Relaxed structures from a DFT study of interstitial H in amorphous In-Ga oxide (In:Ga = 1:2)

They can include metastable forms and reference structures, such as a clean host or a free molecule. Learned potentials proposed many of the starting structures, and made any amorphous part.

A periodic cell (Ga48HIn24O108, charge +1), relaxed in r2SCAN:
181
Lattice="13.0655 0 0 0 13.0655 0 0 0 13.0655" pbc="T T T"
O 11.916 0.266 0.011
O 4.267 7.65 0.087
O 7.32 8.747 0.299
Ga 1.856 10.064 0.428
O 7.482 4.1 0.503
O 12.225 8.075 0.523
Ga 7.547 2.26 0.582
O 3.828 2.594 0.686
O 1.226 0.739 0.949
O 9.345 1.983 0.908
O 11.704 5.264 1.035
O 2.899 5.65 1.123
Ga 0.582 5.162 1.195
O 11.33 10.996 1.323
In 3.331 0.466 1.377
O 7.875 12.139 1.389
Ga 12.805 12.305 1.437
O 6.246 6.344 1.532
O 1.889 8.565 1.52
Ga 3.252 7.378 1.7
O 11.781 2.498 1.802
Ga 3.202 3.927 1.762
O 1.331 11.267 1.812
O 1.378 3.672 1.89
Ga 7.496 5.124 2.04
Ga 9.558 11.355 2.013
O 5.643 9.513 2.066
O 6.616 1.76 2.168
Ga 7.347 8.719 2.155
Ga 12.803 8.012 2.299
O 4.962 12.426 2.35
Ga 10.372 1.543 2.436
O 8.95 9.718 2.522
O 0.624 6.413 2.589
Ga 6.737 12.994 2.631
Ga 10.898 5.638 2.709
In 0.576 1.996 2.753
O 9.171 5.141 2.787
H 5.128 6.707 2.861
O 10.069 12.838 2.942
O 11.075 7.475 2.964
O 12.736 0.056 3.082
Ga 4.806 10.716 3.13
O 4.263 7.02 3.242
O 2.621 1.093 3.267
O 4.159 3.68 3.354
Ga 5.86 2.866 3.493
O 7.92 7.566 3.456
O 0.106 9.293 3.545
Ga 1.555 10.453 3.458
O 6.862 4.366 3.635
Ga 9.623 8.344 3.855
O 11.824 4.713 3.992
O 3.26 10.153 3.959
O 10.072 2.095 4.197
O 7.611 12.704 4.191
In 0.55 5.74 4.58
O 12.766 2.079 4.748
O 1.656 4.029 4.769
In 8.289 5.577 4.755
O 5.576 10.979 4.764
Ga 13.052 0.158 4.902
O 5.496 1.661 4.852
In 9.576 0.228 4.977
O 10.249 9.7 4.987
O 0.897 11.392 4.976
In 3.439 0.799 5.119
Ga 11.19 3.351 5.087
Ga 3.43 4 5.075
Ga 3.95 6.971 5.118
In 12.156 10.275 5.125
O 2.137 7.12 5.201
O 9.667 7.042 5.323
Ga 7.161 11.472 5.549
O 9.578 4.248 5.822
O 4.431 5.323 5.871
O 4.927 8.245 5.937
O 11.619 12.436 5.859
O 1.425 0.612 6.032
O 7.516 9.605 5.999
O 6.967 6.314 6.208
O 12.608 6.492 6.236
In 4.239 10.197 6.157
O 3.276 2.603 6.317
O 8.956 11.84 6.309
Ga 6.507 1.599 6.418
O 8.405 1.522 6.536
In 0.968 2.718 6.485
O 3.732 12.336 6.537
Ga 6.659 8.081 6.571
Ga 10.776 6.765 6.703
O 12.058 3.53 6.806
O 6.842 3.554 6.827
O 12.936 9.378 6.813
O 6.571 12.665 6.905
In 1.383 7.905 6.982
In 9.318 9.837 6.95
Ga 8.686 3.317 7.085
In 1.727 11.752 7.058
Ga 5.887 5.111 7.187
O 2.51 9.761 7.311
O 1.453 4.679 7.502
O 10.389 8.235 7.792
Ga 11.631 12.35 7.81
O 5.417 1.465 7.901
Ga 12.802 5.303 7.902
Ga 5.01 12.581 8.025
Ga 3.918 2.447 8.13
O 10.956 5.623 8.13
O 5.055 10.64 8.11
In 8.481 12.983 8.073
O 3.082 7.226 8.242
O 10.813 10.722 8.231
O 10.547 0.653 8.281
Ga 11.913 9.149 8.304
O 6.954 8.301 8.374
O 0.256 12.047 8.41
O 0.399 1.946 8.482
O 4.256 4.245 8.492
Ga 2.748 5.435 8.583
O 0.234 7.101 8.621
O 3.033 0.977 8.75
In 11.518 2.556 8.677
O 9.527 3.264 8.736
O 6.413 5.689 8.882
O 8.241 11.072 8.956
In 3.221 9.059 9.419
O 7.75 1.084 9.644
In 6.504 10.056 9.574
Ga 1.56 1.304 9.713
O 12.427 4.327 9.694
Ga 7.538 7.092 9.659
O 12.673 9.35 9.942
O 5.358 12.631 9.894
Ga 10.82 5.569 9.995
O 2.465 10.935 10.043
O 9.066 6.185 10.097
Ga 8.822 2.445 10.243
In 5.69 4.436 10.345
O 2.066 5.226 10.253
In 9.733 10.601 10.349
Ga 0.305 7.664 10.384
In 0.399 11.271 10.454
Ga 6.176 1.069 10.597
O 8.123 8.845 10.593
O 11.405 11.878 10.612
O 4.974 2.463 10.683
O 4.86 9.392 10.703
O 0.906 0.187 10.995
O 2.083 2.62 11.028
O 7.577 3.562 10.951
Ga 0.742 4.102 11.044
O 11.849 6.821 11.035
O 1.985 8.02 11.034
O 10.302 1.808 11.173
In 4.015 11.687 11.252
O 6.8 6.47 11.477
Ga 10.644 0.05 11.724
O 10.464 4.639 11.729
O 9.091 12.11 11.84
Ga 3.639 2.2 11.945
O 4.527 5.126 11.947
In 8.466 5.218 11.944
In 2.737 6.274 11.961
O 10.256 9.47 12.049
O 6.164 11.238 12.03
O 12.85 2.85 12.102
Ga 8.734 8.392 12.276
O 3.731 0.385 12.361
O 6.91 1.019 12.389
Ga 0.418 1.184 12.445
O 0.833 5.418 12.465
O 0.339 10.471 12.493
Ga 7.479 12.298 12.659
Ga 11.283 6.566 12.783
Ga 5.612 6.327 12.893
In 5.353 9.508 12.919
In 10.992 3.062 12.982
O 9.453 6.857 13.004
Ga 11.75 9.787 13.029
O 3.514 10.631 13.05

A periodic cell (Ga48HIn24O108, charge +1), relaxed in HSE06:
181
Lattice="13.0655 0 0 0 13.0655 0 0 0 13.0655" pbc="T T T"
O 4.284 7.663 0.089
O 7.318 8.746 0.307
Ga 1.846 10.056 0.416
O 7.52 4.089 0.502
O 12.211 8.09 0.533
Ga 7.557 2.253 0.594
O 3.807 2.6 0.684
O 1.235 0.752 0.94
O 9.349 1.979 0.928
O 11.699 5.286 1.037
O 2.919 5.654 1.116
Ga 0.563 5.156 1.206
O 11.318 11.011 1.304
In 3.336 0.489 1.387
O 7.878 12.156 1.397
Ga 12.798 12.306 1.429
O 6.232 6.31 1.529
O 1.893 8.563 1.512
Ga 3.261 7.383 1.687
O 11.781 2.494 1.786
Ga 3.2 3.935 1.765
O 1.308 11.259 1.792
O 1.38 3.688 1.92
Ga 7.495 5.112 2.035
Ga 9.559 11.371 2.012
O 5.663 9.548 2.074
O 6.612 1.764 2.173
Ga 7.36 8.756 2.163
Ga 12.806 8.013 2.298
Ga 10.383 1.544 2.444
O 4.959 12.439 2.37
O 8.962 9.737 2.523
O 0.619 6.414 2.594
Ga 6.734 13.001 2.637
In 0.575 1.992 2.73
Ga 10.896 5.649 2.71
O 9.162 5.184 2.792
H 5.118 6.708 2.86
O 11.08 7.481 2.966
O 10.068 12.844 2.953
O 12.742 0.062 3.068
Ga 4.809 10.73 3.147
O 4.261 7.032 3.24
O 2.626 1.09 3.271
O 4.159 3.686 3.357
Ga 1.556 10.462 3.44
Ga 5.859 2.871 3.501
O 7.922 7.6 3.463
O 0.113 9.301 3.533
O 6.883 4.353 3.634
Ga 9.631 8.345 3.851
O 3.255 10.178 3.95
O 11.822 4.724 3.99
O 10.093 2.083 4.207
O 7.603 12.698 4.197
In 0.549 5.752 4.583
O 12.788 2.087 4.724
O 1.659 4.062 4.798
In 8.296 5.589 4.754
O 5.576 10.961 4.786
Ga 13.048 0.168 4.889
O 5.494 1.671 4.859
In 9.559 0.229 4.974
O 10.276 9.701 4.972
O 0.892 11.395 4.962
In 3.432 0.806 5.122
Ga 11.192 3.359 5.077
Ga 3.431 4.012 5.077
Ga 3.954 6.979 5.118
In 12.178 10.266 5.119
O 2.143 7.12 5.23
O 9.678 7.042 5.324
Ga 7.153 11.478 5.567
O 9.566 4.242 5.811
O 11.625 12.438 5.848
O 4.439 5.33 5.867
O 4.929 8.25 5.943
O 1.419 0.611 6.022
O 7.523 9.614 6.036
O 6.972 6.317 6.204
O 12.614 6.477 6.239
In 4.243 10.199 6.181
O 3.268 2.606 6.302
O 8.955 11.847 6.309
Ga 6.505 1.603 6.423
O 8.402 1.522 6.535
In 0.964 2.72 6.473
O 3.725 12.345 6.538
Ga 6.661 8.082 6.573
Ga 10.791 6.766 6.704
O 12.053 3.516 6.787
O 6.843 3.553 6.838
O 12.942 9.357 6.799
In 9.351 9.843 6.908
O 6.579 12.683 6.91
In 1.403 7.913 7.003
In 1.723 11.751 7.031
Ga 8.685 3.313 7.077
Ga 5.898 5.114 7.186
O 2.515 9.774 7.321
O 1.45 4.655 7.526
O 10.408 8.25 7.767
Ga 11.634 12.352 7.792
O 5.401 1.469 7.89
Ga 12.812 5.307 7.909
Ga 5.016 12.593 8.028
Ga 3.908 2.456 8.11
O 10.971 5.628 8.135
O 5.085 10.667 8.092
In 8.487 12.984 8.076
O 10.805 10.731 8.211
O 10.552 0.646 8.28
O 3.076 7.229 8.28
Ga 11.912 9.183 8.289
O 6.936 8.271 8.381
O 0.255 12.013 8.387
O 0.384 1.935 8.463
O 4.246 4.243 8.494
In 11.516 2.559 8.641
Ga 2.736 5.431 8.601
O 0.271 7.071 8.623
O 9.531 3.244 8.726
O 3.019 1.01 8.751
O 6.407 5.674 8.889
O 8.229 11.096 8.987
In 3.203 9.037 9.477
In 6.506 10.028 9.534
O 7.74 1.089 9.634
Ga 1.542 1.31 9.702
O 12.42 4.311 9.692
Ga 7.537 7.073 9.666
O 12.699 9.336 9.91
O 5.329 12.654 9.903
Ga 10.822 5.553 10.002
O 9.071 6.175 10.089
O 2.462 10.907 10.086
Ga 8.818 2.442 10.238
In 5.682 4.42 10.337
O 2.073 5.186 10.271
Ga 0.3 7.65 10.374
In 9.703 10.601 10.367
In 0.396 11.263 10.446
Ga 6.176 1.071 10.602
O 8.12 8.849 10.586
O 11.391 11.844 10.617
O 4.976 2.463 10.713
O 4.874 9.415 10.691
O 7.573 3.571 10.928
O 0.88 0.183 10.968
O 11.861 6.797 11.045
O 1.978 7.976 11.044
O 2.057 2.587 11.056
Ga 0.726 4.089 11.053
O 10.267 1.78 11.193
In 4.022 11.681 11.264
O 6.832 6.492 11.491
Ga 10.646 0.03 11.723
O 10.448 4.606 11.723
Ga 3.628 2.178 11.948
O 4.548 5.164 11.919
In 8.469 5.208 11.931
O 9.092 12.097 11.864
In 2.733 6.241 11.968
O 10.247 9.456 12.042
O 12.831 2.833 12.096
O 6.141 11.26 12.074
Ga 8.716 8.381 12.268
O 3.722 0.373 12.383
O 6.926 1.025 12.388
Ga 0.43 1.179 12.431
O 0.845 5.387 12.482
O 0.331 10.447 12.474
Ga 7.476 12.304 12.669
Ga 11.281 6.588 12.791
Ga 5.624 6.348 12.886
In 5.356 9.522 12.934
In 10.977 3.03 12.964
O 9.453 6.851 12.979
Ga 11.737 9.794 13.021
O 3.506 10.606 13.035
O 11.931 0.253 13.061

A periodic cell (Ga48HIn24O108, charge +1), relaxed in r2SCAN:
181
Lattice="13.0655 0 0 0 13.0655 0 0 0 13.0655" pbc="T T T"
O 11.92 0.289 0.005
O 4.275 7.661 0.131
O 7.29 8.655 0.325
Ga 1.853 10.058 0.418
O 7.508 4.106 0.493
O 12.222 8.087 0.507
Ga 7.555 2.256 0.571
O 3.84 2.607 0.683
O 1.229 0.75 0.942
O 9.351 2.011 0.916
O 11.708 5.268 1.033
O 2.872 5.649 1.09
Ga 0.596 5.164 1.187
O 11.348 11.025 1.312
In 3.334 0.482 1.377
O 7.894 12.167 1.383
Ga 12.829 12.326 1.426
O 6.177 6.175 1.54
O 1.846 8.533 1.472
O 11.791 2.515 1.805
Ga 3.208 3.94 1.759
Ga 3.227 7.361 1.778
O 1.351 11.277 1.8
O 1.386 3.67 1.88
Ga 9.591 11.404 1.997
Ga 7.563 5.028 2.065
O 5.703 9.616 2.064
O 6.626 1.777 2.165
Ga 7.39 8.83 2.177
H 5.533 6.474 2.277
Ga 12.868 8.035 2.265
Ga 10.38 1.575 2.445
O 4.968 12.464 2.358
O 9 9.761 2.5
O 0.632 6.41 2.585
Ga 6.749 13.01 2.629
Ga 10.942 5.668 2.713
In 0.584 2.007 2.761
O 9.209 5.166 2.807
O 10.084 12.873 2.947
O 11.118 7.501 2.951
O 12.759 0.061 3.081
Ga 4.807 10.757 3.143
O 4.316 6.998 3.172
O 2.624 1.1 3.268
O 4.165 3.682 3.352
O 7.948 7.594 3.407
Ga 5.854 2.862 3.5
O 0.127 9.316 3.533
Ga 1.561 10.493 3.459
O 6.903 4.336 3.652
Ga 9.661 8.354 3.832
O 3.264 10.17 3.947
O 11.845 4.729 3.999
O 10.072 2.122 4.206
O 7.622 12.713 4.188
In 0.577 5.761 4.585
O 12.767 2.09 4.748
O 1.668 4.035 4.763
In 8.301 5.609 4.765
O 5.569 11.011 4.779
Ga 13.057 0.172 4.905
O 5.505 1.663 4.861
In 9.583 0.248 4.983
Ga 3.985 7.001 4.966
O 10.26 9.718 4.97
O 0.906 11.411 4.984
In 3.444 0.818 5.122
Ga 11.197 3.374 5.09
Ga 3.443 4.038 5.08
In 12.171 10.279 5.12
O 2.155 7.124 5.203
O 9.69 7.064 5.301
Ga 7.162 11.493 5.554
O 9.583 4.276 5.829
O 4.445 5.364 5.851
O 4.913 8.247 5.926
O 11.621 12.449 5.856
O 1.431 0.631 6.034
O 7.519 9.623 5.983
O 6.992 6.343 6.213
O 12.614 6.498 6.234
In 4.239 10.198 6.163
O 3.288 2.626 6.315
O 8.961 11.855 6.311
Ga 6.511 1.62 6.432
O 8.41 1.543 6.541
In 0.977 2.738 6.48
O 3.739 12.35 6.54
Ga 6.642 8.108 6.558
Ga 10.787 6.776 6.691
O 12.065 3.544 6.804
O 6.84 3.578 6.836
O 12.947 9.379 6.804
In 9.326 9.844 6.931
O 6.58 12.684 6.913
In 1.416 7.916 6.975
Ga 8.687 3.34 7.085
In 1.738 11.775 7.066
Ga 5.881 5.146 7.166
O 2.513 9.782 7.322
O 1.46 4.7 7.501
O 10.393 8.243 7.779
Ga 11.632 12.355 7.806
O 5.423 1.481 7.915
Ga 12.809 5.325 7.896
Ga 5.014 12.591 8.028
Ga 3.919 2.46 8.127
O 10.96 5.636 8.121
O 5.063 10.652 8.111
In 8.489 12.992 8.076
O 10.817 10.726 8.222
O 10.553 0.662 8.283
O 3.083 7.246 8.273
Ga 11.924 9.149 8.293
O 6.965 8.327 8.36
O 0.258 12.059 8.408
O 0.408 1.967 8.479
O 4.252 4.257 8.496
Ga 2.75 5.453 8.591
O 0.233 7.13 8.614
O 3.037 0.987 8.747
In 11.524 2.569 8.668
O 9.532 3.277 8.735
O 6.399 5.719 8.876
O 8.244 11.084 8.968
In 3.219 9.071 9.431
O 7.755 1.095 9.642
Ga 7.545 7.109 9.637
In 6.505 10.066 9.578
Ga 1.564 1.317 9.709
O 12.428 4.343 9.684
O 12.662 9.366 9.941
O 5.363 12.636 9.899
Ga 10.823 5.582 9.983
O 2.468 10.948 10.05
O 9.06 6.186 10.077
Ga 8.826 2.457 10.238
In 5.684 4.443 10.323
O 2.054 5.25 10.257
In 9.74 10.607 10.349
Ga 0.299 7.682 10.381
In 0.401 11.282 10.451
Ga 6.178 1.082 10.586
O 8.11 8.838 10.603
O 11.407 11.886 10.611
O 4.976 2.473 10.685
O 4.862 9.402 10.713
O 7.573 3.573 10.942
O 0.907 0.2 10.988
O 2.086 2.632 11.026
Ga 0.738 4.117 11.035
O 11.835 6.844 11.021
O 1.971 8.045 11.051
O 10.299 1.822 11.177
In 4.02 11.691 11.26
O 6.809 6.469 11.498
Ga 10.651 0.065 11.719
O 10.477 4.649 11.718
O 9.098 12.127 11.836
Ga 3.64 2.209 11.944
O 4.505 5.147 11.914
In 8.48 5.222 11.922
In 2.704 6.296 11.978
O 6.181 11.233 12.039
O 12.853 2.862 12.093
O 10.23 9.49 12.068
Ga 8.722 8.387 12.286
O 3.733 0.393 12.362
O 6.911 1.028 12.383
Ga 0.424 1.2 12.437
O 0.796 5.437 12.454
O 0.336 10.488 12.49
Ga 7.487 12.31 12.653
Ga 5.57 6.358 12.839
Ga 11.295 6.568 12.775
In 5.353 9.518 12.939
In 11.002 3.076 12.982
O 9.46 6.852 12.996
Ga 11.746 9.799 13.024
O 3.515 10.63 13.053

A periodic cell (Ga48HIn24O108, charge +1), relaxed in HSE06:
181
Lattice="13.0655 0 0 0 13.0655 0 0 0 13.0655" pbc="T T T"
O 4.299 7.681 0.139
O 7.299 8.683 0.332
Ga 1.842 10.048 0.409
O 7.532 4.097 0.488
O 12.213 8.104 0.518
Ga 7.56 2.251 0.584
O 3.817 2.61 0.681
O 1.237 0.759 0.933
O 9.35 2.014 0.939
O 11.698 5.291 1.03
O 2.909 5.651 1.078
Ga 0.565 5.149 1.2
O 11.334 11.04 1.294
In 3.338 0.501 1.389
O 7.895 12.186 1.395
Ga 12.82 12.326 1.419
O 6.188 6.166 1.524
O 1.849 8.526 1.466
O 11.791 2.511 1.784
Ga 3.206 3.946 1.763
Ga 3.242 7.364 1.767
O 1.325 11.266 1.783
O 1.388 3.686 1.912
Ga 9.589 11.419 2
Ga 7.569 5.017 2.057
O 5.722 9.645 2.076
O 6.62 1.782 2.171
Ga 7.403 8.857 2.183
H 5.557 6.468 2.251
Ga 12.882 8.035 2.264
O 4.966 12.474 2.377
Ga 10.389 1.578 2.452
O 9.007 9.782 2.511
O 0.629 6.406 2.587
Ga 6.746 13.018 2.638
In 0.582 2 2.736
Ga 10.939 5.681 2.715
O 9.201 5.204 2.809
O 11.127 7.509 2.95
O 10.083 12.88 2.957
O 12.764 0.065 3.068
O 4.306 7.01 3.176
Ga 4.814 10.768 3.16
O 2.627 1.095 3.271
O 4.165 3.688 3.356
O 7.956 7.624 3.416
Ga 1.562 10.505 3.446
Ga 5.853 2.871 3.507
O 0.14 9.319 3.526
O 6.917 4.333 3.644
Ga 9.672 8.357 3.828
O 3.26 10.2 3.94
O 11.844 4.741 3.994
O 10.092 2.112 4.214
O 7.615 12.71 4.195
In 0.577 5.774 4.588
O 12.788 2.099 4.722
O 1.671 4.069 4.793
In 8.31 5.622 4.762
O 5.571 10.995 4.802
Ga 13.051 0.182 4.893
O 5.503 1.676 4.868
In 9.568 0.25 4.98
Ga 3.986 7.011 4.969
O 10.29 9.718 4.959
O 0.899 11.415 4.973
In 3.437 0.824 5.124
Ga 11.199 3.383 5.078
Ga 3.444 4.05 5.083
In 12.196 10.265 5.115
O 2.159 7.123 5.234
O 9.706 7.061 5.299
Ga 7.156 11.501 5.572
O 9.572 4.272 5.816
O 11.625 12.454 5.846
O 4.456 5.37 5.851
O 4.915 8.255 5.931
O 1.425 0.631 6.023
O 7.528 9.633 6.019
O 7 6.351 6.205
O 12.618 6.483 6.238
In 4.244 10.202 6.187
O 3.28 2.627 6.3
O 8.961 11.864 6.313
Ga 6.511 1.624 6.435
O 8.407 1.544 6.54
In 0.971 2.74 6.466
O 3.731 12.363 6.541
Ga 6.644 8.112 6.559
Ga 10.801 6.778 6.694
O 12.058 3.529 6.784
O 6.844 3.58 6.844
O 12.954 9.358 6.794
In 9.36 9.853 6.889
O 6.588 12.704 6.919
In 1.437 7.925 6.997
In 1.734 11.775 7.041
Ga 8.688 3.337 7.078
Ga 5.897 5.154 7.159
O 2.519 9.795 7.331
O 1.456 4.674 7.526
O 10.41 8.259 7.755
Ga 11.634 12.358 7.787
O 5.407 1.487 7.904
Ga 12.818 5.328 7.903
Ga 5.02 12.605 8.028
Ga 3.904 2.465 8.105
O 10.974 5.642 8.129
O 5.093 10.681 8.092
In 8.494 12.995 8.081
O 10.808 10.736 8.205
O 10.557 0.656 8.285
O 3.077 7.247 8.313
Ga 11.92 9.184 8.28
O 6.941 8.299 8.367
O 0.255 12.025 8.387
O 0.391 1.953 8.459
O 4.235 4.25 8.505
In 11.522 2.571 8.632
Ga 2.735 5.448 8.61
O 0.274 7.095 8.616
O 3.022 1.014 8.747
O 9.536 3.258 8.726
O 6.392 5.705 8.881
O 8.229 11.113 9.001
In 3.201 9.046 9.493
In 6.506 10.044 9.538
O 7.743 1.103 9.633
Ga 7.541 7.095 9.643
Ga 1.544 1.319 9.697
O 12.42 4.322 9.683
O 12.688 9.348 9.912
O 5.332 12.657 9.908
Ga 10.823 5.561 9.992
O 9.066 6.183 10.069
O 2.462 10.916 10.094
Ga 8.82 2.457 10.235
In 5.669 4.419 10.303
O 2.059 5.205 10.277
Ga 0.295 7.664 10.372
In 9.706 10.606 10.367
In 0.394 11.272 10.443
Ga 6.176 1.081 10.593
O 8.111 8.849 10.59
O 11.392 11.849 10.618
O 4.976 2.469 10.718
O 4.875 9.427 10.702
O 7.563 3.586 10.915
O 0.882 0.192 10.962
Ga 0.72 4.098 11.044
O 11.852 6.81 11.035
O 2.059 2.595 11.054
O 1.965 7.994 11.063
O 10.257 1.789 11.201
In 4.025 11.684 11.27
O 6.852 6.516 11.514
Ga 10.65 0.04 11.72
O 10.446 4.601 11.699
Ga 3.626 2.18 11.948
O 4.537 5.197 11.876
In 8.478 5.215 11.906
O 9.098 12.105 11.868
In 2.701 6.256 11.986
O 12.83 2.84 12.085
O 10.228 9.467 12.056
O 6.152 11.261 12.084
Ga 8.704 8.376 12.273
O 3.724 0.377 12.385
O 6.929 1.033 12.382
Ga 0.433 1.189 12.423
O 0.812 5.396 12.474
O 0.328 10.463 12.473
Ga 7.484 12.315 12.667
Ga 5.586 6.392 12.821
Ga 11.291 6.603 12.789
In 10.983 3.041 12.96
O 9.458 6.846 12.97
In 5.357 9.54 12.96
Ga 11.732 9.809 13.016
O 3.504 10.607 13.042
O 11.933 0.274 13.056

A periodic cell (Ga48HIn24O108, charge +1), relaxed in r2SCAN:
181
Lattice="13.0655 0 0 0 13.0655 0 0 0 13.0655" pbc="T T T"
O 11.792 0.246 0.03
O 4.28 7.616 0.097
O 7.409 9.005 0.279
O 7.343 4.211 0.518
O 12.249 8.087 0.512
Ga 7.43 2.369 0.55
O 3.892 2.63 0.741
O 1.356 1.093 0.931
O 9.249 2.162 0.891
O 11.71 5.272 1.061
O 2.932 5.627 1.159
H 2.755 10.993 1.161
Ga 0.586 5.161 1.285
O 6.6 6.635 1.345
O 11.042 10.903 1.321
O 1.872 8.446 1.393
O 7.84 12.245 1.408
In 3.298 0.438 1.465
Ga 11.846 12.533 1.725
O 11.745 2.379 1.785
Ga 3.208 3.917 1.844
Ga 3.342 7.354 1.822
O 2.37 11.558 1.895
Ga 7.571 5.26 2.05
O 5.58 9.45 2.031
O 1.384 3.755 2.112
Ga 7.219 8.471 2.091
Ga 9.298 11.297 2.086
O 6.648 1.835 2.207
Ga 12.998 8.097 2.233
Ga 10.155 1.798 2.446
O 5.023 12.46 2.417
Ga 6.734 0.017 2.701
In 0.606 1.955 2.72
Ga 10.955 5.728 2.747
O 0.618 6.438 2.655
O 8.743 9.697 2.672
O 10.223 12.91 2.739
O 9.264 5.075 2.772
O 11.177 7.567 2.968
O 13.05 12.822 3.027
Ga 4.853 10.711 3.108
O 2.631 1.159 3.346
O 4.263 7.006 3.288
O 0.216 9.602 3.268
O 4.162 3.685 3.448
O 8.005 7.442 3.425
Ga 1.722 10.706 3.398
Ga 5.889 2.955 3.522
O 6.882 4.466 3.606
Ga 9.653 8.374 3.813
O 11.855 4.715 4
O 3.341 10.123 4.031
O 7.811 12.643 4.12
O 9.982 2.13 4.231
O 12.721 1.993 4.641
In 0.582 5.74 4.631
In 8.334 5.627 4.741
O 5.686 10.986 4.725
O 5.597 1.66 4.84
Ga 0.072 0.14 4.89
O 1.661 4.023 4.909
O 10.374 9.751 4.904
In 9.694 0.225 5.001
Ga 3.97 7.022 5.04
In 12.318 10.237 5.047
O 1.03 11.424 5.032
In 3.505 0.876 5.145
Ga 11.205 3.363 5.086
Ga 3.449 4.058 5.166
O 2.135 7.1 5.298
O 9.737 7.085 5.309
Ga 7.25 11.469 5.533
O 9.609 4.291 5.835
O 11.667 12.429 5.811
O 4.444 5.383 5.957
O 4.913 8.25 6.025
O 7.59 9.604 6.016
In 4.245 10.225 6.034
O 1.45 0.672 6.063
O 7.054 6.359 6.233
O 12.621 6.444 6.296
O 9.024 11.846 6.311
Ga 6.535 1.631 6.448
O 3.34 2.627 6.382
O 8.437 1.537 6.548
In 0.985 2.727 6.54
O 3.802 12.37 6.523
Ga 6.665 8.116 6.582
Ga 10.794 6.729 6.713
O 12.051 3.428 6.784
O 6.864 3.571 6.831
O 12.953 9.324 6.781
In 9.451 9.818 6.845
O 6.619 12.66 6.889
In 1.443 7.923 7.044
Ga 8.715 3.34 7.085
Ga 5.944 5.165 7.15
In 1.817 11.869 7.136
O 2.534 9.827 7.256
O 1.461 4.689 7.607
O 10.424 8.216 7.791
Ga 11.658 12.329 7.783
O 5.424 1.455 7.918
Ga 12.835 5.353 7.986
Ga 5.066 12.569 8.008
O 5.051 10.593 8.082
In 8.517 13.006 8.077
Ga 3.909 2.417 8.209
O 10.975 5.595 8.155
O 10.858 10.698 8.219
O 10.582 0.64 8.253
Ga 11.963 9.11 8.303
O 3.067 7.292 8.383
O 6.898 8.29 8.399
O 0.269 12.031 8.419
O 0.411 1.945 8.537
O 4.184 4.21 8.625
In 11.526 2.55 8.698
O 9.531 3.262 8.748
Ga 2.756 5.466 8.678
O 0.238 7.149 8.677
O 3.001 0.92 8.765
O 6.4 5.658 8.879
O 8.267 11.125 8.959
In 3.509 9.268 9.141
O 7.728 1.11 9.631
In 6.582 10.075 9.557
O 12.427 4.322 9.724
Ga 7.519 7.079 9.652
Ga 1.565 1.317 9.784
O 5.377 12.574 9.881
Ga 10.801 5.547 10.023
O 12.697 9.348 9.956
O 2.473 10.893 10.037
O 9.056 6.179 10.087
Ga 8.78 2.479 10.251
In 5.654 4.384 10.323
O 1.975 5.368 10.324
In 9.758 10.568 10.315
Ga 0.285 7.653 10.454
In 0.39 11.273 10.474
Ga 6.157 1.038 10.593
O 8.182 8.886 10.553
O 11.388 11.897 10.618
O 4.94 2.409 10.704
O 4.941 9.421 10.675
O 2.138 2.68 11.002
O 7.546 3.587 10.989
O 0.936 0.158 11.054
Ga 0.734 4.066 11.079
O 11.846 6.777 11.073
O 10.235 1.802 11.181
In 3.976 11.701 11.29
O 6.831 6.588 11.448
O 1.799 8.003 11.466
Ga 10.542 0.045 11.686
O 10.412 4.62 11.732
O 9.017 12.077 11.827
Ga 3.623 2.183 12.027
O 12.8 2.723 11.998
O 4.594 5.122 11.96
In 8.435 5.263 11.96
O 10.31 9.432 11.99
In 2.744 6.167 12.106
O 6.006 11.347 12.178
Ga 8.739 8.43 12.259
O 3.717 0.368 12.421
O 6.899 1.059 12.385
Ga 0.37 1.084 12.527
O 0.344 10.419 12.522
O 0.839 5.275 12.553
Ga 7.423 12.327 12.681
Ga 11.28 6.592 12.828
Ga 1.839 9.323 12.808
Ga 5.658 6.361 12.863
In 5.352 9.494 12.906
O 3.352 10.381 12.89
In 11.007 3.063 12.951
O 9.449 6.889 13.01
Ga 11.739 9.8 13.035
